Relaxed crystal structures

NiFeO(PO4) (C2/c), relaxed in HSE06:
{"group": "C2/c", "cell": {"a": 7.539, "b": 7.538, "c": 7.243, "beta": 122.37}, "sites": [["Ni", "4a", 0, 0, 0], ["Fe", "4d", 0.25, 0.25, 0.5], ["P", "4e", 0, 0.6273, 0.25], ["O", "4e", 0, 0.1409, 0.25], ["O", "8f", 0.9364, 0.2524, 0.8754], ["O", "8f", 0.6879, 0.993, 0.8976]]}

NiMnO(PO4) (C2/c), relaxed in HSE06:
{"group": "C2/c", "cell": {"a": 7.364, "b": 7.782, "c": 7.103, "beta": 122.63}, "sites": [["Ni", "4a", 0, 0, 0], ["Mn", "4d", 0.25, 0.25, 0.5], ["P", "4e", 0, 0.635, 0.25], ["O", "4e", 0, 0.147, 0.25], ["O", "8f", 0.924, 0.2439, 0.8662], ["O", "8f", 0.6888, 0.9799, 0.9102]]}
